Relaxed structures from a DFT study of a Si dangling bond (backed by three Si) near the interface of La-doped HfO2/SiO2 on Si(001)

They can include metastable forms and reference structures, such as a clean host or a free molecule. Learned potentials proposed many of the starting structures, and made any amorphous part.

A periodic cell (H3Hf29La4O128Si122, charge +1), relaxed in HSE06:
286
Lattice="10.8885 0 0 0 10.8885 0 -0.2157 0.2866 38.3443" pbc="T T T"
Si 7.327 1.481 0.151
Si 6.45 6.612 0.314
Si 3.552 9.431 0.284
Si 9.204 3.98 0.408
Si 4.322 4.371 0.514
Si 1.647 6.975 0.471
Si 9.847 9.902 0.514
Si 0.586 0.78 0.863
Si 5.53 2.613 1.477
Si 5.326 8.313 1.52
Si 10.814 2.836 1.694
Si 8.012 5.5 1.702
Si 10.876 8.145 1.669
Si 8.226 0.066 1.798
Si 2.543 10.889 1.811
Si 2.816 5.53 1.872
Si 4.064 1.415 2.944
Si 6.737 4.032 3.018
Si 9.445 6.835 3.004
Si 6.727 9.572 2.969
Si 1.359 4.129 3.06
Si 4.12 6.976 3.117
Si 9.53 1.433 3.172
Si 1.238 9.491 3.175
Si 5.381 0.044 4.349
Si 2.714 2.746 4.38
Si 5.429 5.478 4.382
Si 10.827 5.489 4.376
Si 8.094 8.21 4.356
Si 8.116 2.802 4.461
Si 2.697 8.217 4.492
Si 10.844 10.919 4.505
Si 4.034 4.146 5.738
Si 1.359 1.402 5.792
Si 6.738 1.392 5.752
Si 9.493 4.157 5.784
Si 1.298 6.833 5.772
Si 6.786 6.83 5.755
Si 4.053 9.608 5.788
Si 9.432 9.556 5.771
Si -0.041 2.774 7.116
Si 5.387 2.783 7.103
Si 2.666 5.475 7.116
Si 8.139 5.505 7.149
Si 5.406 8.203 7.103
Si 10.828 8.216 7.115
Si 8.094 10.922 7.117
Si 2.701 10.939 7.165
Si 4.042 1.434 8.5
Si 9.464 1.403 8.461
Si 1.31 4.129 8.481
Si 6.754 4.128 8.478
Si 4.033 6.846 8.464
Si 9.492 6.873 8.499
Si 1.313 9.565 8.491
Si 6.748 9.569 8.479
Si -0.038 0.077 9.825
Si 8.083 2.735 9.836
Si 2.649 2.77 9.845
Si -0.031 5.506 9.831
Si 5.391 5.493 9.834
Si 2.674 8.186 9.844
Si 8.113 8.227 9.837
Si 5.417 10.958 9.829
Si 9.481 4.111 11.116
Si 4.051 9.594 11.143
Si 1.295 1.431 11.239
Si 4.017 4.119 11.178
Si 1.331 6.819 11.238
Si 6.76 6.857 11.192
Si 9.467 9.626 11.156
Si 6.716 1.412 11.271
Si 8.118 5.414 12.47
Si -0.063 8.263 12.475
Si 5.408 8.268 12.516
Si 2.723 10.941 12.524
Si 5.273 2.763 12.617
Si 10.787 2.828 12.571
Si 2.687 5.404 12.604
Si 8.149 10.961 12.586
Si 9.497 6.81 13.739
Si 4.062 6.87 13.832
Si 1.309 9.627 13.822
Si 6.706 4.135 13.875
Si 6.78 9.599 13.926
Si 9.438 1.5 13.978
Si 1.309 4.042 14.041
Si 3.913 1.401 14.076
Si 0.325 0.454 15.065
Si 0.245 5.832 15.116
Si 7.942 7.898 15.074
Si 2.492 8.048 15.086
Si 5.637 5.772 15.167
Si 5.629 0.283 15.265
Si 7.775 2.613 15.306
Si 1.991 2.157 15.403
O 1.367 6.949 15.517
O 6.797 6.86 15.611
O 6.709 1.432 15.721
O 8.866 8.355 16.339
H 5.032 5.203 16.396
H -0.082 10.836 16.391
O 3.178 8.596 16.456
O 10.502 5.42 16.55
O 5.06 10.456 16.614
O 8.203 3.424 16.655
O 2.024 2.345 17.063
Si 3.8 9.775 17.356
O 2.666 10.849 17.664
Si 8.911 8.302 17.941
Si 10.52 5.621 18.136
Si 8.123 3.971 18.179
Si 1.912 1.248 18.298
O 7.236 5.318 18.345
O 9.45 9.728 18.411
O 9.884 7.095 18.531
O 7.437 7.974 18.498
O 0.37 0.798 18.582
O 9.609 4.402 18.68
O 1.106 5.592 18.784
O 4.309 9.153 18.756
O 7.476 2.806 19.062
O 5.196 6.709 19.084
Si 6.814 6.635 19.195
Si 10.305 10.672 19.416
O 2.556 1.691 19.704
Si 4.274 7.856 19.748
O 5.682 1.017 19.893
O 2.804 7.219 20.01
O 3.195 4.659 20.145
Si 2.043 5.784 20.09
O 0.315 9.572 20.244
Si 6.54 2.309 20.276
O 9.348 0.572 20.408
O 5.591 3.605 20.677
O 7.285 6.673 20.738
O 2.867 9.887 20.857
O 5.104 8.484 21.013
Hf 4.738 10.613 21.068
O 0.577 3.121 21.267
Si 4.259 4.309 21.316
O 1.048 5.687 21.391
La 9.929 7.433 21.508
Si 1.405 9.79 21.472
O 7.447 2.129 21.608
O 9.488 5.03 21.597
Hf 2.112 1.967 21.66
O 8.464 9.19 21.664
Si 0.043 4.439 21.983
Hf 8.349 0.304 22.093
O 4.889 5.588 22.07
O 1.063 0.315 22.21
Hf 6.77 8.323 22.339
O 6.32 10.423 22.332
O 3.899 0.922 22.354
O 3.47 3.404 22.384
O 1.077 8.564 22.424
La 7.313 4.645 22.453
O 7.795 6.818 23.168
O 9.598 0.595 23.535
O 0.025 4.189 23.566
O 2.624 6.828 23.709
O 10.193 7.485 23.773
O 5.265 8.149 23.829
O 1.937 1.99 23.917
Hf 4.465 6.382 23.924
O 5.789 2.468 24.13
Hf 3.973 1.747 24.231
O 6.132 5.1 24.43
Hf 1.14 7.903 24.444
O 7.529 9.122 24.356
Hf 0.432 0.827 24.515
Hf 8.623 7.499 24.992
O 1.312 9.955 24.964
O 4.131 10.804 25.049
Hf 5.843 9.734 25.297
Hf 10.709 4.326 25.528
O 0.766 6.084 25.46
O 8.982 5.499 25.577
O 10.374 2.172 25.741
Hf 5.993 3.64 25.774
O 4.156 5.93 25.873
O 4.191 2.694 26.194
O 2.209 7.981 26.305
O 9.798 8.492 26.282
O 7.718 3.027 26.454
O 4.798 8.683 26.604
Hf 2.749 9.911 26.589
O 6.638 10.919 26.667
O 1.897 0.894 26.772
O 1.51 4.054 26.81
Hf 2.294 5.99 26.79
O 7.4 7.38 26.825
O 6.277 5.039 27.339
Hf 5.376 6.867 27.367
Hf 9.172 2 27.46
O 9.878 4.113 27.541
Hf 8.263 5.435 27.529
O 9.674 10.928 27.787
Hf 3.199 1.989 27.854
Hf 9 8.794 28.045
O 4.056 10.895 27.992
O 3.76 6.002 28.311
O 1.062 6.175 28.421
O 1.72 9.578 28.477
Hf 6.145 0.348 28.556
O 9.188 6.799 28.712
O -0.145 2.162 28.822
Hf 0.671 4.087 28.799
O 7.598 1.787 28.963
O 7.386 9.597 29.041
O 5.03 2.127 29.087
O 2.504 3.397 29.164
Hf 0.339 11.081 29.197
O 5.757 7.225 29.326
O 8.003 4.643 29.428
O 10.341 9.175 29.529
O 2.263 0.941 29.623
Hf 1.148 7.75 29.742
O 3.2 8.04 29.902
Hf 3.246 10.059 30.005
Hf 6.679 3.298 30.144
O 5.25 10.224 30.183
Hf 4.117 6.181 30.256
O 5.081 4.436 30.534
O -0.066 4.648 30.659
Hf 6.446 8.626 30.652
O 2.152 5.801 30.849
Hf 9.065 5.913 30.784
O 8.098 7.643 30.931
O 10.694 7.148 31.031
O -0.094 0.56 31.215
La 3.563 2.377 31.162
O 1.454 9.253 31.269
O 6.073 2.041 31.686
O 1.171 2.928 31.785
O 7.848 4.303 31.848
Si 1.313 4.7 31.8
O 5.1 7.429 31.788
O 3.334 10.905 31.904
La 9.767 8.952 32.029
Si 0.036 1.822 32.22
O 9.429 2.377 32.335
O 2.939 4.336 32.549
O 7.238 9.614 32.475
O 9.26 6.609 32.962
Si 8.461 3.433 33.073
Hf 2.266 9.724 33.094
O 0.643 5.252 33.155
Si 6.01 2.001 33.304
Si 4.614 7.457 33.347
O 3.093 7.972 33.411
O 0.496 1.386 33.743
O 4.798 3.06 33.669
O 5.772 0.489 33.842
Si 3.948 4.473 33.798
O 4.759 5.889 33.812
O 7.361 2.607 33.924
Si 10.135 5.645 33.871
Si 6.465 9.883 33.873
O 0.292 9.78 33.97
O 9.293 4.282 34.148
O 5.49 8.592 34.121
O 2.978 10.726 34.681
Si 0.037 0.259 34.836
O 3.18 4.448 35.196
O 7.395 9.889 35.22
O 9.41 0.575 35.328
O 10.54 6.203 35.334
Si 2.587 0.448 36.081
O 2.773 2.047 36.197
Si 8.227 10.81 36.238
O 0.947 11.153 36.204
Si 2.476 3.612 36.353
O 0.909 4.031 36.4
Si 0.068 5.401 36.655
O 7.228 0.941 37.06
O 3.449 10.625 37.279
H 6.878 7.424 37.43
O 9.019 9.916 37.36
O 9.625 5.004 37.471
O 0.924 6.438 37.532
O 3.126 4.04 37.749
O 8.002 3.097 38.205
O 5.136 5.752 38.203
O 2.405 8.441 38.239

A periodic cell (H3Hf29La4O128Si122, net moment 1 μB), relaxed in HSE06:
286
Lattice="10.8885 0 0 0 10.8885 0 -0.2157 0.2866 38.3443" pbc="T T T"
Si 7.335 1.498 0.164
Si 6.447 6.604 0.339
Si 3.559 9.453 0.301
Si 9.238 3.968 0.45
Si 4.311 4.369 0.53
Si 1.639 7.004 0.48
Si 9.921 10.004 0.524
Si 0.671 0.873 0.628
Si 5.526 2.623 1.497
Si 5.326 8.316 1.527
Si 10.791 2.773 1.744
Si 8.019 5.498 1.716
Si 10.876 8.193 1.672
Si 2.507 0.019 1.778
Si 8.241 0.09 1.805
Si 2.788 5.529 1.873
Si 4.037 1.409 2.933
Si 6.726 4.047 3.038
Si 9.446 6.862 2.999
Si 6.729 9.591 2.963
Si 1.323 4.127 3.059
Si 4.096 6.983 3.117
Si 9.478 1.485 3.205
Si 1.259 9.521 3.169
Si 5.364 0.051 4.344
Si 2.7 2.756 4.373
Si 5.408 5.494 4.386
Si 10.812 5.501 4.376
Si 8.087 8.227 4.355
Si 10.826 0.056 4.48
Si 8.069 2.807 4.5
Si 2.672 8.222 4.498
Si 4.017 4.152 5.74
Si 1.341 1.412 5.785
Si 6.697 1.4 5.774
Si 9.47 4.171 5.789
Si 1.282 6.836 5.781
Si 6.775 6.846 5.754
Si 4.039 9.61 5.784
Si 9.43 9.575 5.763
Si 5.356 2.79 7.119
Si 10.833 2.785 7.113
Si 2.651 5.479 7.12
Si 5.396 8.214 7.105
Si 10.813 8.228 7.115
Si 8.08 10.93 7.115
Si 2.686 0.06 7.158
Si 8.124 5.521 7.153
Si 4.015 1.441 8.508
Si 9.451 1.413 8.458
Si 1.296 4.134 8.485
Si 6.739 4.139 8.479
Si 4.021 6.854 8.462
Si 9.477 6.888 8.502
Si 1.3 9.576 8.489
Si 6.739 9.578 8.481
Si -0.051 0.087 9.825
Si 5.403 0.08 9.829
Si 8.07 2.745 9.834
Si -0.044 5.517 9.83
Si 5.378 5.503 9.836
Si 2.663 8.195 9.842
Si 8.1 8.237 9.843
Si 2.627 2.776 9.855
Si 9.47 4.12 11.116
Si 4.041 9.601 11.144
Si 1.279 1.437 11.248
Si 4.005 4.126 11.179
Si 1.321 6.829 11.238
Si 6.747 6.865 11.195
Si 9.457 9.635 11.159
Si 6.705 1.421 11.27
Si 8.108 5.422 12.473
Si -0.071 8.272 12.477
Si 5.396 8.277 12.519
Si 2.712 10.946 12.527
Si 5.264 2.773 12.619
Si 10.773 2.837 12.575
Si 2.677 5.413 12.604
Si 8.138 10.97 12.586
Si 9.49 6.817 13.74
Si 4.054 6.876 13.835
Si 1.302 9.632 13.829
Si 6.698 4.142 13.879
Si 6.772 9.607 13.928
Si 9.428 1.506 13.98
Si 1.301 4.049 14.041
Si 3.906 1.407 14.076
Si 0.319 0.463 15.066
Si 0.239 5.839 15.114
Si 7.936 7.906 15.074
Si 2.485 8.051 15.091
Si 5.632 5.781 15.169
Si 5.622 0.29 15.266
Si 7.767 2.617 15.305
Si 1.987 2.164 15.401
O 1.359 6.954 15.533
O 6.792 6.869 15.623
O 6.699 1.44 15.734
O 8.861 8.362 16.345
H 5.028 5.215 16.402
H -0.085 10.852 16.397
O 3.173 8.593 16.468
O 10.497 5.425 16.552
O 5.055 10.462 16.62
O 8.203 3.422 16.662
O 2.026 2.344 17.069
Si 3.799 9.774 17.358
O 2.663 10.842 17.681
Si 8.911 8.305 17.943
Si 10.522 5.625 18.134
Si 8.129 3.969 18.18
Si 1.914 1.249 18.298
O 7.239 5.314 18.356
O 9.448 9.729 18.424
O 9.885 7.098 18.538
O 7.44 7.974 18.508
O 0.372 0.802 18.595
O 9.614 4.406 18.685
O 1.107 5.595 18.788
O 4.316 9.154 18.762
O 7.492 2.806 19.076
O 5.199 6.707 19.09
Si 6.817 6.633 19.199
Si 10.31 10.671 19.423
O 2.561 1.69 19.708
Si 4.278 7.857 19.75
O 5.694 1.013 19.895
O 2.808 7.219 20.014
O 3.204 4.66 20.14
Si 2.049 5.782 20.089
O 0.322 9.568 20.247
Si 6.552 2.304 20.281
O 9.358 0.569 20.423
O 5.598 3.598 20.681
O 7.287 6.673 20.743
O 2.875 9.883 20.862
O 5.109 8.481 21.017
Hf 4.746 10.61 21.066
O 0.582 3.114 21.271
Si 4.264 4.304 21.313
O 1.057 5.679 21.395
La 9.936 7.429 21.504
Si 1.412 9.785 21.474
O 7.455 2.123 21.617
O 9.495 5.027 21.597
Hf 2.118 1.96 21.66
O 8.476 9.186 21.67
Si 0.049 4.433 21.984
Hf 8.361 0.299 22.107
O 4.897 5.581 22.071
O 1.073 0.307 22.216
Hf 6.779 8.319 22.338
O 6.33 10.418 22.328
O 3.91 0.92 22.353
O 3.469 3.403 22.379
La 7.32 4.642 22.45
O 1.085 8.555 22.422
O 7.806 6.816 23.167
O 9.614 0.588 23.548
O 0.025 4.181 23.568
O 2.637 6.82 23.703
O 10.204 7.475 23.772
O 5.279 8.139 23.833
O 1.948 1.986 23.918
Hf 4.477 6.373 23.925
O 5.788 2.476 24.12
Hf 3.982 1.737 24.235
O 6.15 5.101 24.427
Hf 1.152 7.889 24.441
O 7.541 9.121 24.354
Hf 0.452 0.82 24.53
Hf 8.634 7.496 24.991
O 1.327 9.939 24.96
O 4.153 10.793 25.044
Hf 5.856 9.718 25.306
Hf 10.711 4.318 25.531
O 0.778 6.071 25.456
O 8.989 5.5 25.585
O 10.384 2.168 25.745
Hf 6.002 3.639 25.772
O 4.166 5.91 25.87
O 4.205 2.688 26.194
O 2.22 7.965 26.301
O 9.805 8.492 26.279
O 7.719 2.993 26.43
O 4.797 8.668 26.605
Hf 2.757 9.897 26.588
O 1.917 0.892 26.733
O 6.652 10.895 26.68
O 1.511 4.043 26.809
Hf 2.302 5.975 26.792
O 7.405 7.39 26.826
O 6.299 5.035 27.335
Hf 5.382 6.856 27.372
Hf 9.171 1.992 27.458
O 9.876 4.106 27.543
Hf 8.281 5.448 27.543
O 9.676 10.923 27.782
Hf 3.205 1.979 27.85
Hf 8.999 8.798 28.041
O 4.063 10.887 27.983
O 3.773 5.979 28.308
O 1.07 6.163 28.418
O 1.717 9.576 28.456
Hf 6.147 0.342 28.565
O 9.205 6.809 28.71
O -0.14 2.154 28.816
Hf 0.676 4.076 28.804
O 7.601 1.789 28.96
O 5.031 2.119 29.084
O 7.397 9.6 29.059
O 2.509 3.389 29.157
Hf 0.34 11.072 29.201
O 5.763 7.222 29.325
O 8.011 4.65 29.434
O 10.343 9.169 29.524
O 2.263 0.933 29.605
Hf 1.145 7.746 29.736
O 3.2 8.027 29.869
Hf 3.24 10.048 30.003
Hf 6.686 3.298 30.151
O 5.248 10.211 30.18
Hf 4.117 6.177 30.258
O 5.087 4.432 30.529
O -0.062 4.645 30.657
Hf 6.45 8.621 30.665
O 2.157 5.792 30.849
Hf 9.073 5.905 30.808
O 8.099 7.629 30.928
O 10.703 7.149 31.038
O -0.104 0.552 31.201
La 3.566 2.368 31.165
O 1.478 9.264 31.233
O 6.081 2.029 31.676
O 1.169 2.917 31.77
O 7.846 4.292 31.849
Si 1.32 4.69 31.806
O 5.098 7.426 31.781
O 3.335 10.912 31.889
La 9.763 8.95 32.033
Si 0.034 1.812 32.21
O 9.428 2.372 32.317
O 2.936 4.321 32.548
O 7.247 9.595 32.488
O 9.261 6.579 32.955
Si 8.463 3.418 33.073
Hf 2.277 9.727 33.094
O 0.642 5.239 33.155
Si 6.012 1.984 33.298
Si 4.614 7.447 33.345
O 3.094 7.966 33.391
O 4.798 3.046 33.643
O 0.496 1.362 33.72
O 5.774 0.472 33.825
Si 3.947 4.458 33.801
O 4.757 5.876 33.793
O 7.361 2.591 33.916
Si 10.137 5.627 33.885
O 0.293 9.76 33.918
Si 6.474 9.87 33.893
O 9.298 4.261 34.145
O 5.495 8.577 34.117
O 3.007 10.713 34.658
Si 0.031 11.119 34.812
O 3.196 4.433 35.199
O 7.387 9.888 35.242
O 9.404 0.542 35.289
O 10.527 6.195 35.34
Si 2.593 0.427 36.069
O 2.749 2.033 36.142
O 0.963 11.08 36.141
Si 8.235 10.814 36.263
Si 2.477 3.596 36.359
O 0.923 4.054 36.388
Si 0.074 5.412 36.679
O 7.239 0.968 37.052
O 3.46 10.613 37.257
O 9.033 9.948 37.385
O 9.644 5.005 37.499
O 0.932 6.472 37.52
H 6.872 7.414 37.45
O 3.152 4.005 37.743
O 8.007 3.115 38.215
O 5.122 5.755 38.217
O 2.415 8.454 38.25

A periodic cell (H3Hf29La4O128Si122, charge -1), relaxed in HSE06:
286
Lattice="10.8885 0 0 0 10.8885 0 -0.2157 0.2866 38.3443" pbc="T T T"
Si 7.353 1.505 0.176
Si 3.537 9.49 0.331
Si 0.762 1.02 0.376
Si 6.429 6.599 0.357
Si 9.272 3.953 0.492
Si 4.3 4.352 0.539
Si 1.631 7.027 0.488
Si 10.025 10.122 0.523
Si 5.525 2.618 1.512
Si 5.312 8.326 1.538
Si 2.42 0.074 1.746
Si 8.022 5.499 1.72
Si 10.872 8.238 1.664
Si 8.269 0.091 1.802
Si 10.806 2.709 1.766
Si 2.765 5.521 1.869
Si 4.009 1.391 2.918
Si 6.724 4.05 3.046
Si 9.45 6.884 2.987
Si 6.736 9.603 2.954
Si 1.295 4.12 3.059
Si 4.082 6.976 3.116
Si 9.461 1.5 3.223
Si 1.276 9.534 3.165
Si 5.354 0.052 4.333
Si 2.694 2.759 4.364
Si 5.399 5.494 4.386
Si 10.802 5.51 4.372
Si 8.085 8.235 4.35
Si 10.819 0.056 4.469
Si 8.05 2.805 4.517
Si 2.66 8.216 4.499
Si 4.007 4.149 5.74
Si 6.77 6.851 5.748
Si 1.333 1.413 5.776
Si 6.674 1.399 5.78
Si 9.461 4.176 5.787
Si 1.273 6.836 5.785
Si 4.035 9.607 5.778
Si 9.428 9.581 5.761
Si 2.678 0.06 7.149
Si 5.341 2.79 7.125
Si 10.827 2.787 7.107
Si 2.642 5.476 7.12
Si 5.391 8.216 7.102
Si 10.806 8.231 7.116
Si 8.072 10.932 7.112
Si 8.117 5.524 7.151
Si 4.001 1.44 8.509
Si 9.445 1.414 8.454
Si 1.289 4.131 8.485
Si 6.731 4.14 8.476
Si 4.015 6.854 8.458
Si 9.469 6.89 8.502
Si 1.294 9.579 8.487
Si 6.734 9.579 8.48
Si 5.396 0.08 9.827
Si 10.831 0.09 9.824
Si 8.065 2.747 9.831
Si -0.05 5.518 9.829
Si 5.371 5.504 9.835
Si 2.658 8.197 9.839
Si 8.094 8.238 9.845
Si 2.616 2.772 9.858
Si 9.464 4.12 11.115
Si 4.035 9.601 11.143
Si 3.998 4.125 11.177
Si 1.316 6.83 11.235
Si 6.741 6.865 11.196
Si 9.453 9.636 11.159
Si 1.271 1.435 11.252
Si 6.7 1.422 11.267
Si 8.104 5.422 12.473
Si 5.391 8.277 12.52
Si 10.815 8.273 12.477
Si 2.707 10.944 12.528
Si 5.26 2.774 12.617
Si 10.767 2.838 12.576
Si 2.673 5.413 12.602
Si 8.133 10.971 12.585
Si 9.486 6.818 13.74
Si 4.05 6.875 13.837
Si 1.3 9.63 13.834
Si 6.695 4.142 13.881
Si 6.768 9.607 13.929
Si 9.423 1.505 13.98
Si 1.298 4.05 14.04
Si 3.904 1.406 14.074
Si 0.316 0.464 15.066
Si 0.237 5.84 15.111
Si 7.932 7.905 15.073
Si 2.481 8.048 15.095
Si 5.63 5.782 15.17
Si 5.619 0.292 15.265
Si 7.763 2.614 15.304
Si 1.987 2.164 15.397
O 1.356 6.953 15.547
O 6.791 6.869 15.633
O 6.694 1.44 15.745
O 8.857 8.363 16.349
H 5.028 5.218 16.405
H -0.083 10.859 16.401
O 3.172 8.585 16.477
O 10.494 5.423 16.554
O 5.051 10.465 16.625
O 8.204 3.416 16.666
O 2.03 2.339 17.073
Si 3.8 9.77 17.358
O 2.659 10.83 17.695
Si 8.913 8.303 17.943
Si 10.524 5.624 18.132
Si 8.135 3.965 18.18
Si 1.917 1.246 18.298
O 7.242 5.309 18.363
O 9.449 9.726 18.433
O 9.888 7.097 18.542
O 7.444 7.972 18.518
O 0.374 0.803 18.605
O 9.618 4.407 18.69
O 1.109 5.595 18.791
O 4.322 9.154 18.766
O 7.505 2.804 19.086
O 5.203 6.702 19.094
Si 6.821 6.629 19.2
Si 10.315 10.668 19.427
O 2.566 1.686 19.71
Si 4.282 7.854 19.75
O 5.703 1.008 19.895
O 2.813 7.216 20.016
O 3.212 4.659 20.136
Si 2.054 5.778 20.088
O 0.328 9.564 20.25
Si 6.562 2.298 20.285
O 9.366 0.564 20.432
O 5.603 3.59 20.683
O 7.29 6.667 20.746
O 2.882 9.877 20.867
O 5.113 8.475 21.02
Hf 4.753 10.604 21.063
O 0.588 3.107 21.274
Si 4.269 4.299 21.311
O 1.066 5.672 21.396
La 9.943 7.421 21.502
Si 1.418 9.778 21.477
O 7.462 2.115 21.623
O 9.503 5.02 21.6
Hf 2.126 1.952 21.66
O 8.487 9.18 21.673
Si 0.058 4.427 21.987
Hf 8.371 0.292 22.115
O 4.903 5.573 22.072
O 1.081 0.3 22.221
Hf 6.787 8.313 22.337
O 6.338 10.411 22.323
O 3.921 0.916 22.351
O 3.47 3.4 22.374
La 7.325 4.637 22.448
O 1.091 8.546 22.422
O 7.818 6.811 23.164
O 9.627 0.579 23.555
O 0.034 4.176 23.571
O 2.648 6.814 23.699
O 10.214 7.461 23.77
O 5.292 8.129 23.835
O 1.961 1.978 23.919
Hf 4.487 6.364 23.927
O 5.79 2.483 24.11
Hf 3.992 1.727 24.239
O 7.551 9.118 24.348
O 6.167 5.101 24.425
Hf 1.161 7.879 24.442
Hf 0.468 0.813 24.538
Hf 8.644 7.491 24.99
O 1.341 9.927 24.957
O 4.177 10.783 25.04
Hf 5.87 9.702 25.315
Hf 10.718 4.312 25.535
O 0.789 6.062 25.456
O 8.998 5.497 25.591
O 10.396 2.164 25.746
Hf 6.013 3.636 25.77
O 4.175 5.891 25.868
O 4.221 2.679 26.194
O 2.231 7.951 26.298
O 9.815 8.492 26.271
O 7.723 2.959 26.407
O 4.798 8.652 26.604
Hf 2.77 9.884 26.589
O 1.937 0.887 26.713
O 6.669 10.87 26.691
O 1.515 4.035 26.807
Hf 2.312 5.962 26.796
O 7.412 7.397 26.823
O 6.322 5.031 27.329
Hf 5.392 6.846 27.377
Hf 9.175 1.985 27.457
O 9.878 4.1 27.546
Hf 8.301 5.458 27.556
O 9.685 10.918 27.774
Hf 3.219 1.969 27.852
Hf 9.005 8.801 28.036
O 4.077 10.879 27.976
O 3.788 5.96 28.307
O 1.084 6.151 28.419
O 1.726 9.571 28.442
Hf 6.155 0.335 28.573
O 9.226 6.819 28.701
O -0.128 2.146 28.808
Hf 0.686 4.066 28.81
O 7.611 1.79 28.957
O 5.039 2.11 29.082
O 7.415 9.603 29.074
O 2.519 3.381 29.152
Hf 0.351 11.064 29.196
O 5.775 7.219 29.322
O 8.02 4.658 29.441
O 10.353 9.163 29.514
O 2.274 0.924 29.593
Hf 1.149 7.743 29.735
O 3.208 8.012 29.848
Hf 3.242 10.037 30.006
Hf 6.7 3.296 30.16
O 5.254 10.198 30.178
Hf 4.125 6.172 30.26
O 5.098 4.427 30.527
O -0.052 4.641 30.656
Hf 6.463 8.616 30.676
Hf 9.088 5.893 30.833
O 2.17 5.777 30.854
O 8.107 7.614 30.92
O -0.173 7.148 31.044
O -0.108 0.544 31.181
La 3.576 2.359 31.175
O 1.502 9.27 31.205
O 6.095 2.013 31.668
O 1.174 2.905 31.756
O 7.855 4.272 31.85
Si 1.332 4.678 31.817
O 5.108 7.42 31.775
O 3.341 10.915 31.88
La 9.766 8.951 32.032
Si 0.042 1.796 32.201
O 9.438 2.357 32.312
O 7.262 9.574 32.497
O 2.935 4.301 32.559
O 9.263 6.548 32.948
Si 8.472 3.398 33.077
Hf 2.295 9.724 33.105
O 0.644 5.229 33.158
Si 6.02 1.964 33.294
Si 4.625 7.434 33.344
O 3.105 7.953 33.37
O 4.806 3.03 33.619
O 0.517 1.325 33.692
O 5.784 0.452 33.811
Si 3.955 4.441 33.812
O 4.769 5.859 33.769
O 7.367 2.572 33.912
Si 10.14 5.612 33.9
O 0.296 9.732 33.866
Si 6.492 9.854 33.912
O 9.306 4.24 34.145
O 5.51 8.557 34.115
O 3.046 10.676 34.654
Si 0.032 11.083 34.786
O 9.405 0.514 35.24
O 3.235 4.426 35.216
O 10.507 6.192 35.348
O 7.394 9.884 35.261
O 2.739 2.02 36.038
Si 2.6 0.408 36.065
O 0.985 10.989 36.076
O 0.949 4.087 36.35
Si 8.258 10.821 36.28
Si 2.482 3.571 36.359
Si 0.087 5.422 36.697
O 7.259 0.99 37.041
O 3.47 10.617 37.255
O 9.075 9.991 37.399
O 9.678 4.994 37.531
O 0.944 6.502 37.507
H 6.846 7.406 37.462
O 3.177 3.945 37.739
O 8.016 3.129 38.23
O 5.102 5.751 38.227
O 2.422 8.468 38.263
